Relaxed structures: P4/mmm NbIr(101) on R-3c Ga2O3(01-12)

4 cells of NbIr(101) on 2 of Ga2O3(01-12), with [1-1-1] along [01-1-1]; the film is strained by +1.9% and −4.9% in the plane and +1.7% along its normal. The learned potential PET-MAD placed the film on the substrate, for up to three pairs of terminations. DFT then relaxed up to 6 Å on each side of the interface, with the rest of the substrate held and the rest of the film rigid, and the same atoms of each slab alone.

The interface (40 Ga, 24 Ir, 24 Nb and 60 O atoms), relaxed in r2SCAN+rVV10:
148
Lattice="0 5.3197 0 -9.971 0 0 0 0 44.8" pbc="T T F"
O -8.208 0.865 6.997
O -3.223 0.865 6.997
O -9.237 3.525 6.997
O -4.252 3.525 6.997
Ga -7.651 2.64 7.422
Ga -2.666 2.64 7.422
Ga -9.793 5.299 7.422
Ga -4.808 5.299 7.422
O -5.942 1.434 7.986
O -0.957 1.434 7.986
O -6.517 4.095 7.986
O -1.532 4.095 7.986
Ga -7.432 0.275 8.798
Ga -2.447 0.275 8.798
Ga -5.028 2.933 8.797
Ga -0.043 2.933 8.797
O -8.258 2.186 9.229
O -3.272 2.186 9.229
O -9.186 4.846 9.228
O -4.201 4.846 9.228
O -6.71 0.429 10.583
O -1.725 0.429 10.583
O -5.751 3.087 10.582
O -0.766 3.087 10.582
Ga -7.48 2.326 10.954
Ga -2.495 2.326 10.954
Ga -9.968 4.985 10.952
Ga -4.983 4.985 10.952
O -8.991 1.133 11.711
O -4.005 1.133 11.711
O -8.458 3.793 11.711
O -3.473 3.793 11.711
Ga -4.986 2.605 12.475
Ga 0 2.605 12.475
Ga -7.478 5.265 12.475
Ga -2.493 5.265 12.475
O -6.722 1.842 12.812
O -1.736 1.842 12.812
O -5.742 4.502 12.812
O -0.756 4.502 12.812
O -8.235 0.101 14.24
O -3.249 0.101 14.24
O -9.215 2.76 14.24
O -4.229 2.76 14.24
Ga -7.478 1.997 14.578
Ga -2.493 1.997 14.578
Ga -4.986 4.657 14.578
Ga 0 4.657 14.578
O -5.966 0.809 15.342
O -0.98 0.809 15.342
O -6.498 3.469 15.342
O -1.513 3.469 15.342
Ga -4.986 2.281 16.106
Ga 0 2.281 16.106
Ga -7.478 4.941 16.106
Ga -2.493 4.941 16.106
O -8.235 1.518 16.444
O -3.249 1.518 16.444
O -9.215 4.178 16.444
O -4.229 4.178 16.444
O -5.742 2.437 17.871
O -0.756 2.437 17.871
O -6.722 5.097 17.871
O -1.736 5.097 17.871
Ga -7.478 1.674 18.209
Ga -2.493 1.674 18.209
Ga -4.986 4.333 18.209
Ga 0 4.333 18.209
O -4.024 0.506 18.937
O -8.438 3.144 18.943
O -3.475 3.151 18.945
O -8.967 0.464 18.966
Ga -0.021 1.905 19.67
Ga -2.506 4.628 19.694
Ga -4.966 1.963 19.774
Ga -7.462 4.604 19.761
O -0.794 3.836 20.02
O -1.73 1.183 20.084
O -5.72 3.871 20.12
O -6.708 1.177 20.181
O -9.253 2.109 21.385
O -3.192 4.816 21.422
O -4.196 2.135 21.502
O -8.257 4.596 21.494
Ga -0.021 3.814 21.713
Ga -7.54 1.61 21.834
Ga -2.594 1.227 21.866
Ga -4.819 4.03 21.862
O -6.423 2.901 22.658
O -1.392 2.398 22.753
O -0.943 4.975 22.83
O -5.742 0.12 23.002
Ga -7.422 4.507 23.243
O -8.202 0.901 23.46
O -4.069 3.603 23.618
Ga -0.087 1.073 23.776
Ga -5.106 1.923 23.758
Ga -2.147 3.785 23.85
O -3.338 0.838 23.969
O -8.552 3.481 24.391
Nb -4.821 4.897 25.214
Nb -2.584 1.146 25.819
Nb -9.895 2.843 26.007
Nb -7.357 3.638 26.012
Ir -0.174 0.218 26.2
Ir -7.316 0.884 26.267
Ir -5.013 2.351 26.28
Ir -2.433 3.779 26.289
Ir -3.656 0.314 28.146
Ir -1.147 1.69 28.333
Ir -6.024 4.226 28.321
Nb -8.62 0.21 28.432
Ir -8.576 2.908 28.368
Nb -6.119 1.534 28.494
Nb -3.553 2.964 28.54
Nb -1.06 4.364 28.521
Ir -7.048 0.33 30.746
Nb -2.062 0.33 30.746
Nb -9.54 1.66 30.746
Ir -4.555 1.66 30.746
Nb -7.048 2.99 30.746
Ir -2.062 2.99 30.746
Ir -9.54 4.32 30.746
Nb -4.555 4.32 30.746
Nb -5.436 0.411 33.079
Ir -0.451 0.411 33.079
Ir -7.929 1.741 33.079
Nb -2.944 1.741 33.079
Ir -5.436 3.071 33.079
Nb -0.451 3.071 33.079
Nb -7.929 4.401 33.079
Ir -2.944 4.401 33.079
Nb -8.903 0.42 35.34
Nb -6.41 1.75 35.34
Nb -3.917 3.08 35.34
Nb -1.425 4.41 35.34
Ir -3.85 0.422 35.556
Ir -1.357 1.752 35.556
Ir -8.835 3.082 35.556
Ir -6.343 4.412 35.556
Ir -7.653 1.125 37.621
Ir -5.16 2.455 37.621
Ir -2.667 3.785 37.621
Ir -0.174 5.115 37.621
Nb -2.646 1.131 37.813
Nb -0.153 2.461 37.813
Nb -7.631 3.791 37.813
Nb -5.138 5.121 37.813

The strained slab of P4/mmm NbIr(101) alone (24 Ir and 24 Nb atoms), relaxed in r2SCAN+rVV10:
48
Lattice="0 5.3197 0 -9.971 0 0 0 0 25.6" pbc="T T F"
Nb -2.357 0.95 6.855
Nb -9.835 2.28 6.855
Nb -7.344 3.609 6.855
Nb -4.851 4.939 6.855
Ir -7.335 0.943 7.148
Ir -4.843 2.273 7.147
Ir -2.35 3.604 7.147
Ir -9.829 4.934 7.147
Ir -3.669 0.347 9.152
Ir -1.177 1.677 9.152
Ir -8.655 3.007 9.152
Ir -6.162 4.337 9.152
Nb -8.6 0.362 9.399
Nb -6.107 1.692 9.399
Nb -3.614 3.022 9.399
Nb -1.121 4.352 9.399
Ir -7.085 0.367 11.632
Nb -2.099 0.367 11.632
Nb -9.578 1.697 11.632
Ir -4.592 1.697 11.632
Nb -7.085 3.027 11.632
Ir -2.099 3.027 11.632
Ir -9.578 4.357 11.632
Nb -4.592 4.357 11.632
Nb -5.474 0.448 13.965
Ir -0.488 0.448 13.965
Ir -7.966 1.778 13.965
Nb -2.981 1.778 13.965
Ir -5.474 3.108 13.965
Nb -0.488 3.108 13.965
Nb -7.966 4.438 13.965
Ir -2.981 4.438 13.965
Nb -8.94 0.457 16.226
Nb -6.448 1.787 16.226
Nb -3.955 3.117 16.226
Nb -1.462 4.447 16.226
Ir -3.887 0.459 16.442
Ir -1.394 1.789 16.442
Ir -8.873 3.119 16.442
Ir -6.38 4.449 16.442
Ir -7.69 1.162 18.507
Ir -5.197 2.492 18.507
Ir -2.704 3.822 18.507
Ir -0.212 5.152 18.507
Nb -2.683 1.168 18.699
Nb -0.19 2.498 18.699
Nb -7.668 3.828 18.699
Nb -5.176 5.158 18.699
